Relaxed surfaces of BaSrTiPdO6 (F-43m)

Miller indices refer to the conventional cell with roughly a = 7.9 Å. A slab's termination, or an adsorbate's site, needn't be the most stable one. Unless it was free, the lattice is the bulk crystal's, which may come from another functional.

A (100) slab (3 Ba, 18 O, 3 Pd, 3 Sr and 3 Ti atoms), relaxed in r2SCAN+rVV10 with the first 10 atoms held:
30
Lattice="5.5825 0 0 0 5.5825 0 0 0 25.6907" pbc="T T F"
O 2.791 2.791 11.847
O 0 0 11.892
Sr 2.791 0 11.87
Ba 0 2.791 11.87
Ti 0 0 13.843
O 1.38 1.38 13.843
O 4.203 1.38 13.843
Pd 2.791 2.791 13.843
O 1.38 4.203 13.843
O 4.203 4.203 13.843
O 0 0 7.833
Ba 2.791 0 7.914
O 2.791 2.791 7.925
Sr 0 2.791 8.19
Pd 0 0 9.839
O 1.413 1.403 9.834
O 4.169 1.403 9.834
Ti 2.791 2.791 9.81
O 1.413 4.18 9.834
O 4.169 4.18 9.834
O 0 0 15.835
O 2.791 2.791 15.833
Ba 2.791 0 15.902
Sr 0 2.791 15.991
Ti 2.791 2.791 17.682
Pd 0 0 17.788
O 1.403 1.447 17.791
O 4.18 1.447 17.791
O 1.403 4.136 17.791
O 4.18 4.136 17.791

A (110) slab (4 Ba, 24 O, 4 Pd, 4 Sr and 4 Ti atoms), relaxed in r2SCAN+rVV10:
40
Lattice="5.5825 0 0 0 7.8948 0 0 0 26.9963" pbc="T T F"
O 1.205 7.759 8.11
O 4.418 4.09 8.26
Ba 0.049 1.932 9.132
O 2.778 2.029 9.162
O 2.665 5.858 9.342
Pd 2.666 7.865 9.291
Ti 3.076 3.946 9.352
Sr 0.081 5.925 9.377
O 4.414 7.869 10.524
O 1.253 3.913 10.561
O 1.643 0.12 10.919
O 4.024 3.871 10.916
Ti 5.475 0.028 12.076
O 0.014 1.952 12.08
Sr 2.733 2.013 12.127
Pd 0.023 3.941 12.105
Ba 2.764 5.918 12.116
O 0.014 5.952 12.069
O 4.084 0.057 13.316
O 1.515 3.921 13.42
O 1.276 7.868 13.576
O 4.29 4.004 13.68
Ba 0.027 1.971 14.881
O 2.778 2.005 14.927
Ti 2.899 3.976 14.92
O 2.777 5.899 14.916
Sr 0.058 5.96 14.87
Pd 2.768 7.888 14.891
O 1.149 4.068 16.077
O 4.35 7.819 16.081
O 1.538 7.861 16.435
O 3.96 3.921 16.472
Sr 2.71 1.977 17.619
Ti 5.298 7.893 17.644
O 0.126 1.911 17.654
Pd 0.125 3.918 17.705
O 0.014 5.976 17.834
Ba 2.743 5.879 17.864
O 3.956 0.143 18.736
O 1.586 3.812 18.886

A (211) slab (7 Ba, 42 O, 7 Pd, 7 Sr and 7 Ti atoms), relaxed in r2SCAN+rVV10 with the first 26 atoms held:
70
Lattice="5.5825 0 0 0 13.6742 0 0 0 27.0987" pbc="T T F"
Ti 2.791 0 11.938
O 0 3.431 11.92
Ba 2.791 3.419 11.938
Pd 2.791 6.837 11.938
Sr 2.791 10.256 11.938
O 0 10.243 11.956
O 1.411 1.127 12.735
O 4.171 1.127 12.735
O 1.38 7.989 12.753
O 4.203 7.989 12.753
Pd 0 2.279 13.549
Sr 0 5.698 13.549
Ti 0 9.116 13.549
Ba 0 12.535 13.549
O 2.791 12.547 13.531
O 2.791 5.685 13.567
O 1.38 10.243 14.346
O 4.203 10.243 14.346
O 1.411 3.431 14.364
O 4.171 3.431 14.364
O 0 7.989 15.143
O 0 1.127 15.179
Sr 2.791 1.14 15.161
Ti 2.791 4.558 15.161
Ba 2.791 7.977 15.161
Pd 2.791 11.395 15.161
O 2.743 8.158 7.59
O 1.398 1.172 8.158
Ba 2.645 12.639 8.58
Sr 2.851 5.926 8.675
O 5.376 5.89 8.833
O 5.407 12.694 8.784
Pd 2.446 2.429 8.942
Ti 2.753 9.226 8.93
O 1.455 4.001 9.049
O 1.346 10.316 9.376
O 4.149 10.293 9.424
O 4.134 3.511 9.53
Ti 5.452 4.666 10.141
O 3.027 1.037 10.235
Sr 5.514 1.065 10.339
O 2.785 7.981 10.298
Pd 5.526 11.451 10.255
Ba 5.58 8 10.377
O 1.395 5.718 11.116
O 1.385 12.601 11.073
O 4.22 5.712 11.223
O 4.104 12.492 11.15
O 1.423 12.578 15.942
O 4.186 12.551 15.913
O 1.415 5.684 15.974
O 4.167 5.685 15.971
Sr 5.579 10.222 16.611
Ba 5.579 3.344 16.822
O 2.795 3.474 16.799
Pd 5.581 6.78 16.857
O 2.789 10.32 16.859
Ti 5.569 13.478 16.906
O 4.118 0.958 17.642
O 1.383 0.964 17.738
O 1.376 7.941 17.726
O 4.205 7.944 17.725
Sr 2.789 5.664 18.244
Ti 2.789 9.015 18.196
O 5.562 12.233 18.181
O 5.579 5.525 18.335
Pd 2.773 2.157 18.403
Ba 2.775 12.404 18.617
O 2.773 3.522 19.529
O 2.782 9.989 19.594

A (311) slab (5 Ba, 30 O, 5 Pd, 5 Sr and 5 Ti atoms), relaxed in r2SCAN+rVV10 with the first 16 atoms held:
50
Lattice="5.5825 0 0 -2.7912 9.2575 0 0 0 27.6952" pbc="T T F"
Pd 0 3.366 12.059
O 2.791 0.009 12.634
Ba 0 0 12.654
O 1.411 4.643 12.661
O 4.171 4.643 12.661
Ti 2.791 5.891 13.249
Sr 2.791 2.525 13.844
O -1.411 7.139 13.838
O 1.411 7.139 13.838
O 0 2.515 13.864
Pd 0 8.416 14.439
O 1.38 0.435 15.041
O 4.203 0.435 15.041
Ba 0 5.05 15.034
O 2.791 5.059 15.014
Ti 0 1.683 15.63
O -0.737 3.782 7.639
O 0.737 3.782 7.639
Ti 0 5.214 8.715
Sr 0 1.777 9.141
O 2.791 1.755 9.149
O -1.399 6.297 9.106
O 1.399 6.297 9.106
Pd 2.791 7.56 9.681
Ba 2.791 4.155 10.231
O -1.434 8.898 10.189
O 1.434 8.898 10.189
O 0 4.195 10.254
Ti 2.791 0.835 10.633
O 1.402 2.106 11.471
O 4.181 2.106 11.471
O 2.791 6.739 11.472
Sr 0 6.882 11.48
Sr 2.791 7.379 16.04
O 1.39 2.904 16.214
O 4.192 2.904 16.214
O 0 7.62 16.412
Pd 2.791 4.17 16.864
Ba 2.791 0.817 17.418
O -1.415 5.468 17.442
O 1.415 5.468 17.442
O 0 1.116 17.526
Sr 0 3.426 18.345
Ti 0 6.554 18.333
O 2.791 3.299 18.648
Pd 2.791 8.791 18.633
O -1.367 7.637 19.211
O 1.367 7.637 19.211
O 0 5.397 19.747
Ba 2.791 5.577 19.939
